Relaxed point defects in NaInGeSe4 (P21)

Each is one defect in a periodic cell, named by the atoms that it adds and removes. Nearby atoms may have rearranged, and its site needn't be the most stable one. Unless it was free, the lattice is the bulk crystal's, which may come from another functional.

One Se vacancy (Ge12In12Na12Se47, charge +2), loosely relaxed in r2SCAN+rVV10:
83
Lattice="-10.5072 0 6.7806 -1.1073 0 -13.0532 0 -17.3441 0" pbc="T T T"
In -2.476 -5.655 -11.779
Na -1.504 -17.255 -11.262
Se -2.724 -10.555 -11.129
Se -4.355 -6.029 -10.06
Se -4.721 -14.571 -9.486
Se -0.861 -14.57 -9.472
Na -7.065 -3.64 -8.75
Na -3.883 -8.934 -8.581
Se -6.539 -10.802 -8.21
Ge -6.444 -15.063 -7.97
In -2.792 -14.022 -7.879
Se -6.171 -17.327 -7.283
Se -5.859 -7.147 -7.246
Se -1.947 -4.558 -7.075
Se -3.056 -11.632 -6.835
Se -10.366 -11.881 -6.72
Se -9.359 -5.3 -6.722
In -8.599 -0.383 -6.511
Ge -5.396 -11.791 -6.399
In -7.165 -9.09 -6.269
Ge -10.32 -3.176 -6.195
Se -5.633 -3.022 -6.13
Se -2.367 -8.42 -5.965
Se -6.352 -13.904 -5.875
In -1.361 -17.257 -5.815
Se -2.971 -15.397 -5.725
Se -9.848 -15.733 -5.565
Se -9.633 -8.848 -5.559
Ge -3.383 -3.436 -5.544
In -6.104 -5.475 -5.415
Ge -1.84 -6.229 -5.331
Ge -9.423 -6.657 -4.735
Se -9.216 -2.018 -4.464
Na -5.115 -17.005 -4.44
Se -6.006 -10.587 -4.45
Na -1.67 -12.531 -4.326
Na -8.832 -12.657 -4.184
Se -2.5 -1.662 -4.246
Se -3.678 -5.309 -4.012
Se -7.463 -6.267 -3.414
Se -11.153 -6.204 -3.252
Se -0.504 -14.906 -3.007
Se -7.792 -15.122 -2.678
Se -4.115 -14.503 -2.677
Na -9.201 -4.13 -2.295
Se -5.473 -2.099 -1.876
Se -2.195 -10.796 -1.793
Na -2.713 -3.693 -1.728
Na -6.984 -9.245 -1.594
Se -9.86 -10.967 -1.538
Ge -2.235 -15.178 -1.439
Ge -9.647 -15.271 -1.26
In -6.024 -14.335 -0.945
Se -1.64 -7.002 -0.873
Se -2.004 -0.093 -0.749
Se -8.952 -7.274 -0.608
Se -9.803 -0.2 -0.455
Se -5.197 -5.426 -0.449
Se -6.393 -11.891 -0.1
In -4.451 -0.477 -0.063
Ge -1.076 -11.85 0.001
In -2.807 -9.046 0.111
Ge -6.109 -3.299 0.077
Ge -8.745 -11.942 0.294
In -10.421 -9.13 0.322
Se -8.456 -3.265 0.401
Se -1.99 -13.965 0.602
Se -1.026 -3.144 0.582
Se -9.471 -14.145 0.817
Se -5.245 -8.84 0.944
Se -5.7 -15.914 0.999
In -8.663 -5.69 1.355
Ge -5.089 -6.578 1.646
Se -5.018 -2.238 1.874
Na -7.727 -0.306 2.05
Se -9.498 -10.731 2.192
Na -4.483 -12.055 2.261
Se -10.632 -5.964 3.008
Se -6.87 -6.182 3.117
Se -7.2 -14.667 3.709
Na -10.067 -8.851 4.839
Se -8.648 -2.028 4.848
In -9.079 -14.317 5.41

One Se vacancy (Ge12In12Na12Se47, charge -2), relaxed in r2SCAN+rVV10:
83
Lattice="-10.5072 0 6.7806 -1.1073 0 -13.0532 0 -17.3441 0" pbc="T T T"
In -2.592 -5.541 -11.828
Na -1.662 -0.147 -11.122
Se -2.987 -10.606 -10.944
Se -4.433 -5.887 -10.066
Se -4.724 -14.91 -9.227
Se -1.06 -14.688 -9.204
Se -2.193 -1.958 -8.895
Na -7.079 -3.452 -8.656
Na -3.841 -8.902 -8.197
Se -6.453 -10.888 -8.049
Ge -6.556 -15.253 -7.833
In -2.909 -14.618 -7.389
Se -5.943 -7.144 -7.197
Ge -2.764 -3.956 -7.247
Se -6.408 -0.182 -7.192
Se -9.588 -5.341 -6.918
In -1.338 -0.735 -6.815
Se -3.092 -12.149 -6.578
Se -10.514 -11.762 -6.498
Se -5.161 -3.334 -6.486
Ge -10.55 -3.21 -6.467
In -8.879 -0.37 -6.522
Ge -5.423 -12.015 -6.24
In -7.058 -9.115 -6.11
Se -6.471 -14.09 -5.747
Se -2.204 -8.89 -5.746
Se -2.644 -16.289 -5.514
Se -10.089 -15.74 -5.5
Se -9.517 -8.681 -5.357
Ge -2.146 -6.404 -5.294
Se -1.584 -2.841 -5.294
In -5.591 -5.525 -5.224
Ge -9.406 -6.372 -4.772
Na -4.44 -1.115 -4.817
Se -9.469 -2.147 -4.668
Se -6.029 -10.741 -4.327
Na -1.29 -11.729 -4.219
Na -8.84 -12.162 -4.013
Se -3.887 -6.393 -3.526
Se -7.576 -5.637 -3.521
Se -11.215 -5.971 -3.335
Se -0.564 -14.463 -2.932
Se -4.155 -14.594 -2.776
Se -7.951 -14.592 -2.653
Na -2.158 -4.194 -2.616
Na -10.043 -3.536 -2.069
Se -5.748 -1.812 -1.886
Se -2.471 -10.893 -1.586
Se -9.285 -10.53 -1.564
Na -6.772 -7.942 -1.628
Ge -2.279 -15.042 -1.451
Ge -9.657 -15.054 -1.116
In -5.99 -14.191 -1.028
Se -2.034 -17.328 -0.835
Se -1.676 -7.172 -0.711
Se -9.187 -6.78 -0.586
Se -5.235 -5.24 -0.469
Se -9.362 -17.267 -0.365
In -4.494 -0.326 -0.128
Se -6.054 -11.81 0.031
Ge -6.211 -3.125 0.042
Se -1.289 -3.204 0.07
Ge -1.248 -11.855 0.182
Ge -8.4 -11.657 0.307
In -3.005 -9.078 0.27
In -10.272 -8.896 0.324
Se -8.537 -3.036 0.517
Se -2.123 -13.997 0.707
Se -9.526 -13.69 0.861
Se -5.708 -15.734 0.969
Se -5.441 -8.637 0.994
Ge -5.198 -6.361 1.644
In -8.938 -5.417 1.554
Se -5.031 -2.094 1.811
Na -7.721 -0.203 2.098
Se -9.006 -10.324 2.183
Na -4.483 -12.447 2.474
Se -6.941 -5.926 3.13
Se -10.747 -6.228 3.16
Se -7.274 -14.667 3.848
Se -8.841 -1.932 4.672
Na -9.786 -8.425 5
In -9.155 -14.183 5.554

One Se vacancy (Ge12In12Na12Se47, charge +1, atomic moments summing to 0.6 μB), loosely relaxed in r2SCAN+rVV10:
83
Lattice="-10.5072 0 6.7806 -1.1073 0 -13.0532 0 -17.3441 0" pbc="T T T"
In -2.509 -5.642 -11.792
Se -2.672 -10.544 -11.16
Na -1.402 -0.015 -11.139
Se -4.394 -6.024 -10.084
Se -4.748 -14.564 -9.531
Se -0.844 -14.578 -9.446
Na -7.042 -3.757 -8.665
Na -3.916 -8.832 -8.547
Se -6.609 -10.748 -8.27
Ge -6.454 -15.086 -8.007
In -2.82 -14.034 -7.909
Se -6.143 -17.337 -7.298
Se -5.919 -7.095 -7.258
Se -1.961 -4.609 -7.118
Se -3.116 -11.575 -6.99
Se -9.468 -5.313 -6.796
Se -10.312 -11.91 -6.735
Ge -5.44 -11.766 -6.492
In -8.557 -0.436 -6.505
In -7.204 -9.053 -6.299
Ge -10.374 -3.185 -6.238
Se -5.723 -3.019 -6.096
Se -2.363 -8.43 -5.973
Se -6.401 -13.872 -5.94
Se -3.039 -15.202 -5.674
Se -9.682 -8.844 -5.624
Se -9.817 -15.786 -5.542
Ge -3.372 -3.391 -5.477
Ge -1.899 -6.206 -5.357
In -5.984 -5.468 -5.346
In -1.194 -16.849 -5.209
Ge -9.465 -6.647 -4.798
Na -4.972 -17.128 -4.505
Na -1.727 -12.527 -4.457
Se -6.028 -10.58 -4.517
Se -9.275 -2.062 -4.476
Na -8.867 -12.729 -4.15
Se -2.439 -1.521 -4.165
Se -3.696 -5.474 -3.91
Se -7.509 -6.298 -3.473
Se -11.173 -6.198 -3.28
Se -0.528 -14.88 -2.978
Se -7.812 -15.167 -2.607
Se -4.142 -14.599 -2.592
Na -9.225 -4.18 -2.299
Na -2.603 -3.542 -1.925
Se -5.409 -2.117 -1.868
Se -2.122 -10.783 -1.836
Se -9.799 -10.941 -1.563
Na -6.95 -9.249 -1.625
Ge -2.243 -15.21 -1.372
Ge -9.666 -15.278 -1.178
In -6.053 -14.413 -0.861
Se -1.65 -6.993 -0.88
Se -8.911 -7.28 -0.63
Se -1.949 -0.085 -0.609
Se -5.191 -5.479 -0.498
Se -9.932 -0.102 -0.226
Se -6.352 -11.926 -0.097
Ge -1.023 -11.835 -0.032
In -4.415 -0.536 -0.018
In -2.78 -9.055 0.082
Ge -6.072 -3.349 0.053
Ge -8.706 -11.889 0.295
In -10.429 -9.094 0.282
Se -8.426 -3.262 0.343
Se -1.081 -3.141 0.539
Se -1.931 -13.938 0.614
Se -9.46 -14.067 0.85
Se -5.22 -8.875 0.926
Se -5.732 -16.022 1.056
In -8.706 -5.672 1.324
Ge -5.112 -6.6 1.609
Se -4.997 -2.33 1.886
Na -7.743 -0.531 1.942
Se -9.488 -10.671 2.173
Na -4.429 -11.983 2.275
Se -10.658 -5.943 2.977
Se -6.905 -6.218 3.067
Se -7.234 -14.752 3.683
Na -10.045 -8.717 4.748
Se -8.667 -2.006 4.832
In -9.034 -14.36 5.446

One Se vacancy (Ge12In12Na12Se47, charge -1, atomic moments summing to 0.7 μB), loosely relaxed in r2SCAN+rVV10:
83
Lattice="-10.5072 0 6.7806 -1.1073 0 -13.0532 0 -17.3441 0" pbc="T T T"
In -2.521 -5.717 -11.9
Se -3.047 -10.611 -11.042
Na -1.617 -0.206 -10.987
Se -4.391 -6.008 -10.163
Se -4.726 -14.857 -9.202
Se -1.057 -14.742 -9.23
Na -3.941 -8.768 -8.564
Na -7.114 -3.416 -8.617
Se -1.929 -2.379 -8.517
Se -6.353 -10.863 -8.101
Ge -6.536 -15.205 -7.775
In -2.878 -14.507 -7.413
Se -5.966 -7.064 -7.272
Se -6.385 -0.128 -7.098
Se -9.528 -5.291 -6.888
Se -10.602 -11.783 -6.626
Ge -2.782 -3.759 -6.611
In -1.264 -0.694 -6.639
Se -3 -12.054 -6.541
Ge -10.556 -3.196 -6.368
Se -5.242 -3.223 -6.351
In -8.846 -0.376 -6.415
Ge -5.337 -11.938 -6.25
In -7.01 -9.09 -6.208
Se -2.291 -8.626 -6.126
Se -6.399 -13.999 -5.715
Se -2.701 -16.221 -5.583
Se -9.504 -8.758 -5.535
Se -10.079 -15.745 -5.431
Ge -2.11 -6.273 -5.386
In -5.67 -5.508 -5.266
Ge -9.378 -6.498 -4.822
Se -1.803 -2.473 -4.769
Na -4.529 -0.945 -4.587
Se -9.521 -2.134 -4.535
Se -5.988 -10.64 -4.361
Na -8.838 -12.232 -4.165
Na -1.224 -11.994 -4.136
Se -3.815 -6.272 -3.671
Se -7.544 -5.855 -3.512
Se -11.189 -6.19 -3.375
Se -0.544 -14.707 -2.922
Se -4.148 -14.748 -2.75
Se -7.955 -14.609 -2.665
Na -2.264 -4.188 -2.375
Na -9.789 -3.904 -2.064
Na -6.917 -8.467 -1.803
Se -5.827 -1.681 -1.799
Se -2.625 -11.035 -1.658
Se -9.399 -10.584 -1.673
Ge -2.269 -15.182 -1.409
Ge -9.656 -15.061 -1.124
In -5.995 -14.167 -1.054
Se -1.622 -7.242 -0.867
Se -2.057 -0.088 -0.677
Se -9.029 -6.822 -0.635
Se -5.224 -5.118 -0.505
Se -9.331 -17.266 -0.345
Se -6.137 -11.745 -0.071
In -4.543 -0.246 -0.018
Ge -1.318 -11.9 0.11
In -3.008 -9.119 0.11
Ge -6.23 -3.041 0.093
Ge -8.484 -11.649 0.231
In -10.318 -8.864 0.158
Se -1.278 -3.277 0.231
Se -8.562 -3.027 0.53
Se -2.102 -14.054 0.704
Se -9.548 -13.691 0.846
Se -5.44 -8.605 0.815
Se -5.718 -15.599 1.028
Ge -5.176 -6.364 1.541
In -8.833 -5.43 1.485
Se -5.139 -2.009 1.911
Se -9.16 -10.292 2.072
Na -7.754 -0.001 2.187
Na -4.555 -12.522 2.356
Se -10.759 -6.067 3.031
Se -6.884 -5.93 3.09
Se -7.259 -14.629 3.915
Na -9.516 -8.093 4.812
Se -8.834 -1.917 4.781
In -9.189 -14.247 5.586

One Na vacancy (Ge12In12Na11Se48, charge -1), relaxed in r2SCAN+rVV10:
83
Lattice="-10.5072 0 6.7806 -1.1073 0 -13.0532 0 -17.3441 0" pbc="T T T"
In -2.496 -5.578 -11.869
Se -2.915 -10.633 -11.046
Se -4.379 -5.987 -10.148
Se -4.695 -14.789 -9.323
Se -0.861 -14.334 -9.345
Na -7.167 -3.545 -8.575
Se -2.581 -1.887 -8.462
Na -3.782 -8.845 -8.328
Se -6.464 -10.833 -8.151
Ge -6.448 -15.161 -7.819
In -2.802 -14.216 -7.676
Se -5.877 -7.131 -7.264
Se -2.135 -5.257 -7.093
Se -6.298 -0.055 -7.071
Se -9.599 -5.452 -7.003
Se -3.063 -11.811 -6.672
In -1.417 -0.384 -6.655
Se -10.436 -11.917 -6.555
Ge -3.133 -3.163 -6.548
Ge -10.36 -3.271 -6.413
In -8.77 -0.419 -6.356
Ge -5.404 -11.845 -6.302
In -7.148 -9.069 -6.253
Se -5.472 -3.169 -6.128
Se -6.347 -13.952 -5.757
Se -2.21 -8.719 -5.711
Se -2.57 -15.713 -5.649
Se -9.617 -8.801 -5.549
Se -10.207 -15.959 -5.371
In -5.664 -5.607 -5.246
Ge -2.013 -6.449 -5.034
Ge -9.408 -6.532 -4.878
Se -8.955 -2.466 -4.692
Se -2.061 -2.113 -4.719
Na -4.668 -0.044 -4.504
Se -6.062 -10.585 -4.394
Na -1.348 -12.36 -4.253
Na -8.86 -12.419 -4.058
Se -7.523 -6.094 -3.541
Se -3.765 -6.025 -3.547
Se -11.133 -6.069 -3.372
Se -0.423 -14.781 -2.888
Se -4.059 -14.561 -2.798
Se -7.805 -14.815 -2.729
Na -10.363 -3.361 -2.205
Na -2.819 -3.533 -2.138
Se -5.629 -1.898 -1.872
Se -2.218 -10.823 -1.732
Na -6.937 -8.836 -1.739
Ge -2.226 -15.19 -1.457
Se -9.566 -10.813 -1.512
Ge -9.598 -15.096 -1.249
In -5.925 -14.26 -1.053
Se -1.666 -7.119 -0.814
Se -2.059 -0.108 -0.835
Se -9.013 -7.111 -0.639
Se -9.466 -0.029 -0.572
Se -5.273 -5.249 -0.513
Se -6.137 -11.824 -0.112
Ge -6.274 -3.157 0.032
In -4.465 -0.395 -0.021
Ge -1.166 -11.905 0.088
In -2.909 -9.083 0.184
Ge -8.476 -11.841 0.308
In -10.25 -9.057 0.384
Se -8.625 -3.161 0.355
Se -1.066 -3.135 0.353
Se -2.114 -14.005 0.631
Se -9.364 -13.972 0.854
Se -5.367 -8.707 0.879
Se -5.713 -15.768 0.971
In -8.804 -5.563 1.353
Ge -5.14 -6.437 1.556
Se -5.2 -2.141 1.868
Na -7.847 -0.105 2.041
Se -9.128 -10.577 2.219
Na -4.496 -12.367 2.337
Se -6.895 -6.004 3.037
Se -10.651 -5.987 3.096
Se -7.223 -14.674 3.926
Se -8.697 -1.938 4.757
Na -10.074 -8.829 4.897
In -9.098 -14.412 5.69

One interstitial Se atom (Ge12In12Na12Se49, charge -2), loosely relaxed in r2SCAN+rVV10:
85
Lattice="-10.5072 0 6.7806 -1.1073 0 -13.0532 0 -17.3441 0" pbc="T T T"
In -2.479 -5.651 -11.831
Se -2.933 -10.679 -11.097
Na -1.338 -17.222 -10.781
Se -4.325 -5.994 -10.085
Se -4.71 -14.769 -9.283
Se -0.9 -14.645 -9.295
Na -7.231 -3.419 -8.687
Se -2.398 -1.847 -8.453
Na -3.899 -8.878 -8.421
Se -6.468 -10.928 -8.068
Ge -6.492 -14.903 -7.67
In -2.845 -14.209 -7.638
Se -5.929 -6.995 -7.397
Se -6.369 -17.316 -7.273
Se -2.069 -5.269 -7.148
Se -9.483 -5.15 -6.931
Se -2.949 -11.708 -6.782
Se -10.396 -11.842 -6.558
Ge -3.024 -3.174 -6.593
In -1.292 -0.331 -6.562
In -8.77 -0.291 -6.469
In -7.185 -8.967 -6.42
Se -5.382 -3.165 -6.27
Ge -10.538 -3.096 -6.347
Ge -5.259 -11.704 -6.163
Se -2.304 -8.681 -5.795
Se -9.657 -8.656 -5.733
Se -2.647 -15.762 -5.629
Se -9.909 -15.604 -5.497
Se -5.809 -13.871 -5.381
In -5.628 -5.599 -5.304
Ge -1.991 -6.454 -5.068
Ge -9.368 -6.444 -4.923
Na -4.69 -0.476 -4.897
Se -1.963 -2.179 -4.736
Se -5.978 -10.157 -4.477
Se -9.464 -2.03 -4.532
Na -1.679 -12.616 -4.223
Na -8.463 -12.265 -4.144
Se -7.489 -6.02 -3.578
Se -3.73 -5.956 -3.592
Se -11.082 -6.095 -3.376
Se -4.419 -12.75 -3.212
Se -0.484 -14.978 -2.911
Se -7.822 -14.733 -2.731
Se -4.08 -16.198 -2.499
Na -10.254 -3.574 -2.092
Na -2.988 -3.463 -2.124
Se -2.022 -10.622 -1.819
Se -5.681 -1.914 -1.787
Na -6.914 -9.283 -1.605
Se -9.79 -11.03 -1.486
In -5.655 -14.11 -1.41
Ge -2.117 -15.539 -1.339
Ge -9.518 -15.158 -1.201
Se -1.685 -7.071 -0.83
Se -8.942 -7.342 -0.689
Se -9.336 -0.091 -0.51
Se -5.202 -5.152 -0.402
In -4.496 -0.208 -0.126
Se -1.83 -0.18 -0.089
Se -6.321 -11.777 -0.029
Ge -1.133 -11.847 -0.014
Ge -6.341 -3.114 0.127
In -2.876 -9.073 0.166
In -10.363 -9.18 0.336
Se -1.248 -3.244 0.308
Se -2.333 -13.865 0.407
Ge -8.612 -11.922 0.374
Se -8.694 -3.29 0.382
Se -5.591 -15.43 0.828
Se -9.469 -14.07 0.914
Se -5.314 -8.697 0.936
In -8.74 -5.731 1.253
Ge -5.082 -6.435 1.603
Se -5.452 -1.883 1.912
Na -7.704 -16.952 2.045
Se -9.383 -10.678 2.263
Na -4.787 -12.543 2.378
Se -10.593 -6.082 3.025
Se -6.887 -6.006 3.029
Se -7.175 -14.471 3.786
Na -10.091 -8.744 4.744
Se -8.862 -1.828 4.79
In -9.092 -14.222 5.447

One interstitial Se atom (Ge12In12Na12Se49, charge -1, atomic moments summing to 0.6 μB), relaxed in r2SCAN+rVV10:
85
Lattice="-10.5072 0 6.7806 -1.1073 0 -13.0532 0 -17.3441 0" pbc="T T T"
In -2.468 -5.602 -11.722
Se -2.958 -10.684 -11.117
Na -1.372 -17.323 -10.892
Se -4.355 -5.908 -10.013
Se -4.651 -14.771 -9.417
Se -0.894 -14.658 -9.385
Na -7.193 -3.374 -8.716
Se -2.367 -1.925 -8.481
Na -3.896 -8.834 -8.375
Se -6.46 -10.872 -8.088
Ge -6.452 -15.075 -7.943
In -2.802 -14.278 -7.683
Se -6.363 -0.05 -7.387
Se -5.919 -7.066 -7.242
Se -2.078 -5.319 -7.114
Se -9.472 -5.226 -6.875
Se -3.006 -11.83 -6.756
Se -10.442 -11.805 -6.632
Ge -3.01 -3.211 -6.593
In -1.264 -0.393 -6.611
In -8.78 -0.331 -6.528
Ge -5.336 -11.908 -6.27
Se -5.372 -3.17 -6.274
Ge -10.487 -3.147 -6.317
In -7.111 -9.058 -6.237
Se -6.147 -14.097 -5.79
Se -2.644 -15.833 -5.693
Se -2.347 -8.703 -5.731
Se -9.898 -15.649 -5.521
Se -9.579 -8.701 -5.543
In -5.636 -5.564 -5.219
Ge -2.016 -6.467 -5.015
Na -4.681 -0.516 -4.891
Ge -9.345 -6.453 -4.822
Se -1.931 -2.201 -4.753
Se -9.355 -2.045 -4.554
Se -6.034 -10.574 -4.411
Na -1.567 -12.457 -4.196
Na -8.754 -12.355 -4.17
Se -7.489 -5.935 -3.476
Se -3.724 -5.922 -3.522
Se -11.075 -6.109 -3.29
Se -4.264 -13.082 -3.11
Se -0.444 -14.944 -2.973
Se -7.775 -14.684 -2.733
Se -4.098 -15.987 -2.608
Na -10.197 -3.576 -2.091
Na -2.905 -3.418 -2.067
Se -2.07 -10.527 -1.828
Se -5.676 -1.84 -1.833
Na -6.937 -9.15 -1.583
Se -9.836 -10.961 -1.48
Ge -2.11 -15.483 -1.428
Ge -9.519 -15.153 -1.273
In -5.783 -13.932 -1.232
Se -1.604 -7.008 -0.743
Se -8.962 -7.309 -0.619
Se -9.32 -0.082 -0.588
Se -5.181 -5.093 -0.393
Se -1.874 -0.178 -0.262
In -4.523 -0.148 -0.169
Ge -1.184 -11.812 -0.063
Se -6.372 -11.659 0.042
Ge -6.319 -3.052 0.099
In -2.863 -8.987 0.195
Se -2.266 -13.885 0.381
Ge -8.691 -11.889 0.365
In -10.402 -9.137 0.384
Se -8.67 -3.242 0.39
Se -1.188 -3.194 0.411
Se -9.493 -14.067 0.848
Se -5.616 -15.42 0.856
Se -5.299 -8.609 0.954
In -8.755 -5.672 1.305
Ge -5.08 -6.35 1.634
Se -5.425 -1.817 1.877
Na -7.752 -16.991 1.974
Se -9.441 -10.696 2.282
Na -4.649 -12.378 2.364
Se -10.603 -6.097 3.063
Se -6.882 -5.945 3.065
Se -7.18 -14.448 3.763
Se -8.86 -1.907 4.779
Na -10.001 -8.728 4.888
In -9.102 -14.218 5.461

One interstitial Na atom (Ge12In12Na13Se48, charge +1), loosely relaxed in r2SCAN+rVV10:
85
Lattice="-10.5072 0 6.7806 -1.1073 0 -13.0532 0 -17.3441 0" pbc="T T T"
In -2.602 -5.481 -11.955
Se -2.855 -10.392 -11.015
Na -1.699 -0.046 -11.028
Se -4.447 -6.003 -10.229
Se -4.703 -14.845 -9.121
Se -1.078 -15.07 -8.943
Na -6.25 -4.047 -8.809
Se -2.102 -2.242 -8.619
Na -3.804 -8.646 -8.397
Se -6.316 -10.832 -8.092
Ge -6.58 -15.147 -7.775
Se -5.969 -7.026 -7.321
In -2.956 -14.641 -7.196
Se -2.196 -5.672 -7.233
Se -9.614 -5.027 -7.13
Se -6.575 -0.065 -7.058
Ge -2.787 -3.452 -6.672
In -1.244 -0.648 -6.749
Se -10.452 -11.655 -6.568
Se -3.025 -12.166 -6.463
Ge -10.714 -3.01 -6.527
In -9.069 -0.157 -6.448
In -7.114 -9.032 -6.278
Ge -5.363 -11.889 -6.213
Se -5.08 -3.106 -6.2
Se -2.197 -9.004 -5.862
Se -6.478 -13.945 -5.7
Se -9.557 -8.532 -5.629
Se -2.883 -16.515 -5.459
Se -10.186 -15.492 -5.395
In -5.617 -5.506 -5.318
Ge -2.086 -6.754 -5.118
Ge -9.418 -6.228 -5.059
Se -1.333 -2.7 -4.963
Se -9.732 -1.968 -4.647
Se -6.055 -10.542 -4.385
Na -5.597 -16.899 -4.246
Na -1.184 -11.873 -4.178
Na -8.791 -12.363 -4.133
Se -7.615 -5.573 -3.694
Se -3.871 -6.402 -3.643
Se -11.184 -5.939 -3.544
Na -0.973 -0.148 -3.287
Se -0.603 -14.521 -2.861
Se -4.15 -14.484 -2.707
Se -7.949 -14.781 -2.577
Na -2.76 -4.009 -2.412
Na -9.83 -3.744 -2.197
Se -5.543 -1.934 -1.946
Se -2.313 -10.769 -1.689
Na -6.869 -8.877 -1.749
Se -9.493 -10.881 -1.586
Ge -2.325 -14.931 -1.306
Ge -9.585 -15.21 -0.947
In -6.01 -14.259 -0.946
Se -1.662 -7.038 -0.891
Se -8.989 -7.087 -0.847
Se -2.057 -17.205 -0.63
Se -5.292 -5.333 -0.607
In -4.523 -0.421 -0.074
Se -6.101 -11.848 -0.013
Ge -6.219 -3.225 -0.035
Se -9.258 -0.015 -0.032
Se -1.443 -3.087 0.076
Ge -1.177 -11.701 0.151
In -10.221 -9.039 0.186
In -2.922 -8.954 0.163
Ge -8.441 -11.782 0.32
Se -8.548 -3.184 0.405
Se -2.124 -13.796 0.775
Se -5.385 -8.75 0.866
Se -5.667 -15.8 1.037
Se -9.438 -13.83 0.991
In -8.847 -5.643 1.24
Ge -5.233 -6.48 1.489
Se -5.061 -2.24 1.791
Se -9.013 -10.361 2.135
Na -4.407 -12.315 2.445
Na -7.43 -0.335 2.441
Se -10.698 -6.224 2.953
Se -6.967 -6.031 2.975
Se -7.261 -14.589 3.864
Se -9.142 -1.547 4.683
Na -10.051 -8.785 4.86
In -9.138 -14.08 5.552

One interstitial Ge atom (Ge13In12Na12Se48, charge +2), relaxed in r2SCAN+rVV10:
85
Lattice="-10.5072 0 6.7806 -1.1073 0 -13.0532 0 -17.3441 0" pbc="T T T"
In -2.61 -5.495 -11.806
Na -1.622 -0.386 -11.349
Se -2.805 -10.565 -10.94
Se -4.478 -5.912 -10.079
Se -1.095 -14.938 -9.453
Se -4.712 -14.908 -9.293
Na -7.043 -3.694 -8.64
Se -2.47 -2.057 -8.54
Na -3.749 -8.584 -8.372
Se -6.63 -10.889 -8.168
Ge -6.517 -15.246 -7.866
In -2.819 -14.336 -7.625
Se -5.988 -7.118 -7.271
Se -2.216 -5.438 -7.115
Se -6.264 -0.128 -7.106
Se -9.584 -5.346 -6.931
Se -3.121 -11.917 -6.805
In -1.241 -0.651 -6.77
Ge -3.102 -3.305 -6.594
Se -10.382 -11.792 -6.472
In -8.742 -0.44 -6.458
Ge -5.469 -11.904 -6.396
Ge -10.498 -3.214 -6.425
In -7.157 -9.107 -6.25
Se -5.42 -3.197 -6.151
Se -6.397 -14.023 -5.822
Se -2.171 -8.828 -5.781
Se -2.258 -15.895 -5.556
Se -10.076 -15.838 -5.535
Se -9.581 -8.751 -5.423
In -5.716 -5.628 -5.246
Ge -2.082 -6.57 -5.02
Ge -9.449 -6.464 -4.821
Se -1.939 -2.281 -4.804
Se -9.437 -2.187 -4.582
Se -5.955 -10.631 -4.457
Na -4.566 -0.331 -4.467
Na -1.627 -11.489 -4.295
Na -8.649 -12.091 -4.068
Se -3.887 -6.307 -3.559
Se -7.609 -5.818 -3.509
Se -11.242 -6.103 -3.367
Se -4.182 -14.603 -2.838
Se -0.593 -14.006 -2.801
Se -7.915 -14.637 -2.746
Na -2.763 -3.959 -2.227
Na -10.003 -3.841 -2.04
Se -5.465 -2.094 -1.958
Na -6.733 -8.309 -1.674
Se -2.27 -10.768 -1.585
Ge -2.336 -15.022 -1.465
Se -9.381 -10.78 -1.49
Ge -9.688 -15.213 -1.372
Se -1.942 -17.309 -1.04
In -6.011 -14.381 -1.021
Se -1.745 -7.035 -0.751
Se -9.08 -6.973 -0.637
Se -9.295 -0.057 -0.556
Se -5.315 -5.448 -0.481
In -4.365 -0.496 -0.188
Ge -6.122 -3.273 0.004
Se -6.093 -12.044 0.143
Ge -1.12 -11.814 0.181
Se -1.235 -3.103 0.204
In -10.184 -9.018 0.337
In -2.883 -9.029 0.314
Ge -8.391 -11.776 0.388
Se -8.458 -3.113 0.461
Se -2.118 -13.941 0.648
Se -9.983 -13.731 0.583
Se -5.672 -15.966 0.918
Se -5.359 -8.803 1.008
In -8.845 -5.524 1.435
Ge -5.216 -6.526 1.653
Se -4.899 -2.269 1.757
Na -7.565 -0.551 2.09
Ge -10.386 -15.687 2.221
Se -9.096 -10.518 2.244
Na -4.301 -12.291 2.513
Se -6.997 -6.121 3.114
Se -10.769 -5.94 3.112
Se -7.279 -14.778 3.787
Se -8.728 -1.946 4.724
Na -9.971 -8.481 5.027
In -8.962 -14.179 5.632
